Relaxed structures from a DFT study of the reaction Al* + SiF4(g) → [1 Si in Al's place, with 1 F adsorbed]* + AlF3(g) at a top Al atom (originally bonded to 3 O) on bare amorphous Al2O3

They can include metastable forms and reference structures, such as a clean host or a free molecule. Learned potentials proposed many of the starting structures, and made any amorphous part.

A slab (Al35FH6O57Si), relaxed in r2SCAN+rVV10 with the first 52 atoms held:
100
Lattice="10.3634 0 0 -0.0736 10.699 0 0 0 30" pbc="T T F"
H 0.559 4.656 6
H 9.607 0.713 6.199
H 5.632 10.403 6.731
O 0.467 5.129 6.829
O 9.748 10.666 6.761
H 9.216 6.821 7.071
O 5.081 10.394 7.52
H 5.85 3.325 7.611
H 1.074 0.032 7.696
O 8.667 6.339 7.703
O 9.895 2.857 7.856
O 7.309 9.059 7.923
O 7.394 1.112 8.008
O 5.21 2.731 8.013
O 2.407 3.369 8.13
Al 9.449 4.684 8.081
Al 1.776 5.05 8.104
O 2.843 6.349 8.106
Al 8.641 10.293 8.097
O 1.708 0.529 8.281
Al 1.059 2.227 8.485
Al 5.694 1.061 8.626
O 7.882 4.029 8.639
O 9.609 8.793 8.656
Al 8.473 2.212 8.85
Al 5.698 9.097 8.78
Al 8.071 7.672 8.858
O 3.776 9.044 9.201
Al 3.864 3.176 9.336
O 0.419 4.942 9.326
O 9.387 0.712 9.424
Al 3.141 7.388 9.432
O 4.031 1.361 9.509
O 6.329 7.542 9.528
Al 2.936 10.63 9.5
O 5.972 10.427 9.972
Al 6.879 4.149 10.114
O 0.801 2.328 10.245
O 5.134 4.168 10.174
Al 10.305 8.272 10.16
O 1.593 7.613 10.329
O 9.011 7.104 10.36
O 7.605 2.534 10.503
O 2.728 4.054 10.619
Al 0.226 0.58 10.739
O 4.096 6.629 10.674
Al 0.954 4.024 10.781
O 1.936 10.629 10.955
O 7.274 5.504 11.122
Al 5.875 6.843 11.183
O 9.971 9.604 11.252
Al 4.009 4.947 11.604
Al 5.873 10.117 11.683
Al 8.95 6.032 11.762
Al 8.094 1.835 12.001
O 10.156 4.623 11.991
Al 1.829 7.171 12.049
O 9.775 1.364 12.181
O 6.276 8.399 12.153
O 7.236 0.379 12.471
O 0.105 7.334 12.486
O 2.455 5.626 12.63
O 4.383 10.531 12.567
O 4.57 3.482 12.708
O 5.207 5.961 12.658
Al 2.508 10.355 12.687
O 2.541 8.508 12.933
Al 10.088 9.006 12.931
O 2.325 1.475 13.237
O 7.58 2.796 13.431
O 8.524 5.805 13.466
Al 0.565 1.358 13.553
O 0.768 10.295 13.557
Al 3.488 2.616 13.827
Al 6.905 8.357 13.824
O 8.532 9.067 13.758
Al 5.917 3.267 13.865
Al 9.899 4.653 13.863
Al 7.798 10.641 14.123
O 0.015 2.912 14.172
Al 4.832 0.03 14.353
Al 2.417 5.371 14.395
Al 5.15 6.066 14.384
O 4.989 1.797 14.52
O 6.281 9.877 14.603
Al 2.677 8.347 14.743
O 0.718 5.605 14.817
Al 8.751 2.655 14.873
O 2.951 3.848 14.861
O 6.104 4.66 14.923
O 3.537 6.703 14.907
O 6.495 7.086 14.883
O 3.42 9.879 14.99
O 8.774 0.973 15.108
Al 7.78 5.759 15.106
O 8.722 4.265 15.426
O 1.084 8.06 15.404
Si 0.198 6.809 15.898
O 8.978 6.86 15.903
F 0.768 6.332 17.297

A slab (Al35FH6O57Si), relaxed in r2SCAN+rVV10 with the first 52 atoms held:
100
Lattice="10.3634 0 0 -0.0736 10.699 0 0 0 30" pbc="T T F"
H 0.559 4.656 6
H 9.607 0.713 6.199
H 5.632 10.403 6.731
O 0.467 5.129 6.829
O 9.748 10.666 6.761
H 9.216 6.821 7.071
O 5.081 10.394 7.52
H 5.85 3.325 7.611
H 1.074 0.032 7.696
O 8.667 6.339 7.703
O 9.895 2.857 7.856
O 7.309 9.059 7.923
O 7.394 1.112 8.008
O 5.21 2.731 8.013
O 2.407 3.369 8.13
Al 9.449 4.684 8.081
Al 1.776 5.05 8.104
O 2.843 6.349 8.106
Al 8.641 10.293 8.097
O 1.708 0.529 8.281
Al 1.059 2.227 8.485
Al 5.694 1.061 8.626
O 7.882 4.029 8.639
O 9.609 8.793 8.656
Al 8.473 2.212 8.85
Al 5.698 9.097 8.78
Al 8.071 7.672 8.858
O 3.776 9.044 9.201
Al 3.864 3.176 9.336
O 0.419 4.942 9.326
O 9.387 0.712 9.424
Al 3.141 7.388 9.432
O 4.031 1.361 9.509
O 6.329 7.542 9.528
Al 2.936 10.63 9.5
O 5.972 10.427 9.972
Al 6.879 4.149 10.114
O 0.801 2.328 10.245
O 5.134 4.168 10.174
Al 10.305 8.272 10.16
O 1.593 7.613 10.329
O 9.011 7.104 10.36
O 7.605 2.534 10.503
O 2.728 4.054 10.619
Al 0.226 0.58 10.739
O 4.096 6.629 10.674
Al 0.954 4.024 10.781
O 1.936 10.629 10.955
O 7.274 5.504 11.122
Al 5.875 6.843 11.183
O 9.971 9.604 11.252
Al 4.009 4.947 11.604
Al 5.913 10.075 11.687
Al 8.889 6.135 11.815
Al 8.093 1.788 11.97
Al 1.847 7.168 12.044
O 10.112 4.655 12.093
O 6.337 8.378 12.107
O 9.799 1.378 12.193
O 7.254 0.357 12.474
O 0.13 7.334 12.503
O 4.408 10.52 12.522
O 2.443 5.607 12.632
O 4.56 3.5 12.694
O 5.183 5.986 12.68
Al 2.57 10.335 12.681
O 2.585 8.485 12.919
Al 10.112 9.017 12.935
O 2.369 1.477 13.172
O 7.565 2.837 13.309
O 8.116 6.549 13.342
Al 0.647 1.308 13.511
O 0.828 10.274 13.549
Al 7.142 8.133 13.717
Al 3.52 2.594 13.812
Al 5.926 3.292 13.812
O 8.619 9.158 13.82
Al 10.232 4.49 13.896
Al 7.718 10.615 14.18
O 0.082 2.769 14.279
Al 4.807 10.696 14.307
Al 2.526 5.392 14.401
Al 5.207 6.137 14.411
O 5.028 1.79 14.47
O 6.257 9.761 14.528
Al 8.69 2.689 14.731
Al 2.712 8.371 14.729
O 2.918 3.816 14.832
O 0.825 5.615 14.843
O 6.165 4.685 14.872
O 3.575 6.728 14.926
O 3.386 9.946 14.91
O 8.798 4.413 14.971
Al 7.796 5.899 15.005
O 6.454 7.172 15.039
O 8.473 1.088 15.198
O 1.131 8.076 15.415
Si 0.264 6.823 15.913
O 9.048 6.829 15.904
F 0.827 6.35 17.315

A slab (Al35FH6O57Si), relaxed in r2SCAN+rVV10 with the first 52 atoms held:
100
Lattice="10.3634 0 0 -0.0736 10.699 0 0 0 30" pbc="T T F"
H 0.559 4.656 6
H 9.607 0.713 6.199
H 5.632 10.403 6.731
O 0.467 5.129 6.829
O 9.748 10.666 6.761
H 9.216 6.821 7.071
O 5.081 10.394 7.52
H 5.85 3.325 7.611
H 1.074 0.032 7.696
O 8.667 6.339 7.703
O 9.895 2.857 7.856
O 7.309 9.059 7.923
O 7.394 1.112 8.008
O 5.21 2.731 8.013
O 2.407 3.369 8.13
Al 9.449 4.684 8.081
Al 1.776 5.05 8.104
O 2.843 6.349 8.106
Al 8.641 10.293 8.097
O 1.708 0.529 8.281
Al 1.059 2.227 8.485
Al 5.694 1.061 8.626
O 7.882 4.029 8.639
O 9.609 8.793 8.656
Al 8.473 2.212 8.85
Al 5.698 9.097 8.78
Al 8.071 7.672 8.858
O 3.776 9.044 9.201
Al 3.864 3.176 9.336
O 0.419 4.942 9.326
O 9.387 0.712 9.424
Al 3.141 7.388 9.432
O 4.031 1.361 9.509
O 6.329 7.542 9.528
Al 2.936 10.63 9.5
O 5.972 10.427 9.972
Al 6.879 4.149 10.114
O 0.801 2.328 10.245
O 5.134 4.168 10.174
Al 10.305 8.272 10.16
O 1.593 7.613 10.329
O 9.011 7.104 10.36
O 7.605 2.534 10.503
O 2.728 4.054 10.619
Al 0.226 0.58 10.739
O 4.096 6.629 10.674
Al 0.954 4.024 10.781
O 1.936 10.629 10.955
O 7.274 5.504 11.122
Al 5.875 6.843 11.183
O 9.971 9.604 11.252
Al 4.009 4.947 11.604
Al 8.868 5.9 11.663
Al 5.878 10.186 11.702
O 10.174 4.681 11.942
Al 8.129 1.885 12.017
Al 1.998 7.28 12.099
O 6.271 8.454 12.148
O 9.799 1.355 12.157
O 7.241 0.444 12.487
O 2.502 5.683 12.617
O 5.234 5.993 12.627
O 4.416 10.639 12.61
Al 2.542 10.474 12.694
O 4.611 3.54 12.778
O 2.757 8.603 12.924
Al 10.074 9.219 12.937
O 0.311 7.545 13.054
O 2.283 1.539 13.273
O 7.64 2.89 13.378
O 8.585 5.869 13.367
O 0.87 10.32 13.553
Al 0.45 1.357 13.687
O 8.535 9.178 13.721
Al 3.483 2.66 13.845
Al 9.898 4.626 13.844
Al 6.918 8.474 13.818
Al 5.987 3.234 14.017
Al 7.926 0.073 14.15
O 0.033 2.995 14.164
Al 5.229 6.093 14.347
Al 4.886 0.108 14.414
Al 2.492 5.393 14.393
O 4.936 1.846 14.567
O 0.775 5.647 14.668
Al 2.881 8.392 14.745
O 6.359 9.988 14.652
O 9.241 0.974 14.772
Si 0.167 7.169 14.836
O 6.545 7.161 14.832
O 2.961 3.879 14.91
O 6.192 4.742 14.912
O 3.633 6.714 14.882
Al 8.702 2.694 14.984
Al 7.843 5.847 15.021
O 3.57 9.896 15.119
O 8.815 4.405 15.368
O 1.31 8.088 15.431
O 9.115 7.102 15.528
F 7.236 2.199 15.761
